Relaxed structures from a DFT study of C2H6 adsorbed on W(110)

They can include metastable forms and reference structures, such as a clean host or a free molecule. Learned potentials proposed many of the starting structures, and made any amorphous part.

A slab (C2H6W64), relaxed in rev-vdW-DF2 with the first 32 atoms held:
72
Lattice="10.9878 0 0 -3.6626 10.3594 0 0 0 25" pbc="T T F"
W 0 0 6
W 2.747 0 6
W 5.494 0 6
W 8.241 0 6
W -0.916 2.59 6
W 1.831 2.59 6
W 4.578 2.59 6
W 7.325 2.59 6
W -1.831 5.18 6
W 0.916 5.18 6
W 3.663 5.18 6
W 6.41 5.18 6
W -2.747 7.769 6
W 0 7.769 6
W 2.747 7.769 6
W 5.494 7.769 6
W 0.916 1.295 8.243
W 3.663 1.295 8.243
W 6.41 1.295 8.243
W 9.156 1.295 8.243
W 0 3.885 8.243
W 2.747 3.885 8.243
W 5.494 3.885 8.243
W 8.241 3.885 8.243
W -0.916 6.475 8.243
W 1.831 6.475 8.243
W 4.578 6.475 8.243
W 7.325 6.475 8.243
W -1.831 9.064 8.243
W 0.916 9.064 8.243
W 3.663 9.064 8.243
W 6.41 9.064 8.243
W 0 0 10.488
W 2.746 0 10.488
W 5.494 0.001 10.49
W 8.24 0.001 10.489
W -0.915 2.59 10.489
W 1.831 2.59 10.488
W 4.579 2.589 10.489
W 7.324 2.588 10.49
W 0.915 5.179 10.49
W 3.662 5.18 10.488
W 6.409 5.181 10.488
W 9.156 5.179 10.49
W -2.746 7.769 10.489
W 0.001 7.771 10.491
W 2.747 7.769 10.489
W 5.495 7.769 10.487
W 3.662 9.056 12.648
W 0.918 1.295 12.656
W 3.657 1.293 12.652
W 6.405 1.296 12.671
W 9.165 1.296 12.655
W 0.002 3.886 12.657
W 2.748 3.885 12.657
W 5.494 3.891 12.652
W 8.243 3.891 12.651
W -0.915 6.475 12.661
W 1.831 6.473 12.659
W 4.579 6.474 12.658
W 7.324 6.476 12.658
W -1.833 9.065 12.658
W 0.913 9.061 12.656
W 6.409 9.063 12.656
H 6.412 1.515 15.082
H 8.942 1.27 15.458
H 6.793 0.049 16.027
C 6.844 1.147 16.045
C 8.26 1.661 16.238
H 8.307 2.76 16.193
H 6.157 1.516 16.822
H 8.672 1.341 17.207

A slab (C2H6W64), relaxed in rev-vdW-DF2 with the first 32 atoms held:
72
Lattice="10.9878 0 0 -3.6626 10.3594 0 0 0 25" pbc="T T F"
W 0 0 6
W 2.747 0 6
W 5.494 0 6
W 8.241 0 6
W -0.916 2.59 6
W 1.831 2.59 6
W 4.578 2.59 6
W 7.325 2.59 6
W -1.831 5.18 6
W 0.916 5.18 6
W 3.663 5.18 6
W 6.41 5.18 6
W -2.747 7.769 6
W 0 7.769 6
W 2.747 7.769 6
W 5.494 7.769 6
W 0.916 1.295 8.243
W 3.663 1.295 8.243
W 6.41 1.295 8.243
W 9.156 1.295 8.243
W 0 3.885 8.243
W 2.747 3.885 8.243
W 5.494 3.885 8.243
W 8.241 3.885 8.243
W -0.916 6.475 8.243
W 1.831 6.475 8.243
W 4.578 6.475 8.243
W 7.325 6.475 8.243
W -1.831 9.064 8.243
W 0.916 9.064 8.243
W 3.663 9.064 8.243
W 6.41 9.064 8.243
W 0.001 -0.001 10.487
W 2.746 0 10.488
W 5.495 0.001 10.49
W 8.239 0 10.489
W -0.915 2.589 10.489
W 1.831 2.59 10.488
W 4.579 2.589 10.489
W 7.324 2.59 10.49
W -1.832 5.179 10.491
W 0.916 5.181 10.491
W 3.662 5.179 10.488
W 6.41 5.18 10.488
W -2.747 7.769 10.489
W 0.001 7.771 10.49
W 2.748 7.769 10.49
W 5.494 7.77 10.488
W 9.164 1.299 12.648
W 0.917 1.295 12.658
W 3.658 1.293 12.653
W 6.407 1.3 12.668
W 0.001 3.885 12.659
W 2.747 3.884 12.657
W 5.493 3.89 12.653
W 8.244 3.888 12.656
W -0.916 6.474 12.66
W 1.83 6.472 12.657
W 4.579 6.471 12.655
W 7.325 6.476 12.657
W -1.833 9.065 12.658
W 0.91 9.06 12.65
W 3.665 9.057 12.659
W 6.412 9.066 12.655
H 6.222 1.163 15.139
H 3.793 9.28 15.33
C 6.801 0.875 16.048
H 7.789 1.351 15.973
H 2.241 9.249 16.201
C 3.233 9.723 16.179
H 6.261 1.332 16.892
H 3.775 9.431 17.091

A slab (C2H6W64), relaxed in rev-vdW-DF2 with the first 32 atoms held:
72
Lattice="10.9878 0 0 -3.6626 10.3594 0 0 0 25" pbc="T T F"
W 0 0 6
W 2.747 0 6
W 5.494 0 6
W 8.241 0 6
W -0.916 2.59 6
W 1.831 2.59 6
W 4.578 2.59 6
W 7.325 2.59 6
W -1.831 5.18 6
W 0.916 5.18 6
W 3.663 5.18 6
W 6.41 5.18 6
W -2.747 7.769 6
W 0 7.769 6
W 2.747 7.769 6
W 5.494 7.769 6
W 0.916 1.295 8.243
W 3.663 1.295 8.243
W 6.41 1.295 8.243
W 9.156 1.295 8.243
W 0 3.885 8.243
W 2.747 3.885 8.243
W 5.494 3.885 8.243
W 8.241 3.885 8.243
W -0.916 6.475 8.243
W 1.831 6.475 8.243
W 4.578 6.475 8.243
W 7.325 6.475 8.243
W -1.831 9.064 8.243
W 0.916 9.064 8.243
W 3.663 9.064 8.243
W 6.41 9.064 8.243
W 0 -0.001 10.489
W 2.747 0 10.489
W 5.494 0 10.488
W 8.24 0 10.49
W -0.916 2.589 10.491
W 1.832 2.591 10.491
W 4.578 2.589 10.488
W 7.325 2.59 10.488
W -1.831 5.179 10.489
W 0.916 5.18 10.489
W 3.664 5.18 10.49
W 6.409 5.18 10.488
W -2.746 7.769 10.488
W -0.001 7.77 10.488
W 2.748 7.77 10.49
W 5.493 7.769 10.49
W 1.824 6.47 12.649
W 6.416 9.069 12.649
W 0.916 1.295 12.66
W 3.663 1.294 12.657
W 6.409 1.299 12.655
W 9.159 1.298 12.656
W -0.001 3.884 12.66
W 2.745 3.881 12.656
W 5.495 3.88 12.654
W 8.24 3.886 12.657
W -0.917 6.475 12.658
W 4.581 6.469 12.664
W 7.329 6.476 12.654
W -1.829 9.064 12.658
W 0.913 9.063 12.654
W 3.66 9.071 12.663
H 4.747 6.63 15.204
H 3.527 8.889 15.243
H 3.199 6.521 16.082
C 4.192 6.993 16.099
C 4.107 8.51 16.114
H 5.099 8.982 16.077
H 4.745 6.606 16.968
H 3.582 8.881 17.008

A slab (C2H6W64), relaxed in rev-vdW-DF2 with the first 32 atoms held:
72
Lattice="10.9878 0 0 -3.6626 10.3594 0 0 0 25" pbc="T T F"
W 0 0 6
W 2.747 0 6
W 5.494 0 6
W 8.241 0 6
W -0.916 2.59 6
W 1.831 2.59 6
W 4.578 2.59 6
W 7.325 2.59 6
W -1.831 5.18 6
W 0.916 5.18 6
W 3.663 5.18 6
W 6.41 5.18 6
W -2.747 7.769 6
W 0 7.769 6
W 2.747 7.769 6
W 5.494 7.769 6
W 0.916 1.295 8.243
W 3.663 1.295 8.243
W 6.41 1.295 8.243
W 9.156 1.295 8.243
W 0 3.885 8.243
W 2.747 3.885 8.243
W 5.494 3.885 8.243
W 8.241 3.885 8.243
W -0.916 6.475 8.243
W 1.831 6.475 8.243
W 4.578 6.475 8.243
W 7.325 6.475 8.243
W -1.831 9.064 8.243
W 0.916 9.064 8.243
W 3.663 9.064 8.243
W 6.41 9.064 8.243
W 0 0.001 10.488
W 5.494 0.001 10.49
W 8.24 0 10.488
W -0.916 2.59 10.488
W 1.831 2.59 10.489
W 4.579 2.591 10.49
W 7.326 2.59 10.489
W 0.916 5.179 10.488
W 3.662 5.18 10.488
W 6.411 5.181 10.49
W 9.155 5.18 10.49
W -2.748 7.769 10.49
W 0 7.769 10.489
W 2.747 7.77 10.488
W 5.495 7.769 10.489
W -0.916 10.358 10.491
W -0.908 6.478 12.649
W 0.915 1.296 12.657
W 3.662 1.295 12.661
W 6.408 1.293 12.657
W 9.157 1.293 12.656
W 0.001 3.886 12.656
W 2.745 3.885 12.658
W 5.488 3.88 12.651
W 8.242 3.877 12.656
W 1.832 6.474 12.658
W 4.572 6.472 12.652
W 7.323 6.479 12.671
W -1.828 9.068 12.655
W 0.916 9.065 12.659
W 3.663 9.064 12.657
W 6.409 9.071 12.652
H 7.082 6.393 15.077
H 8.285 4.155 15.442
C 7.624 6.149 16.024
H 8.618 6.613 15.964
H 6.696 4.186 16.238
C 7.694 4.647 16.239
H 7.05 6.658 16.814
H 8.184 4.401 17.193
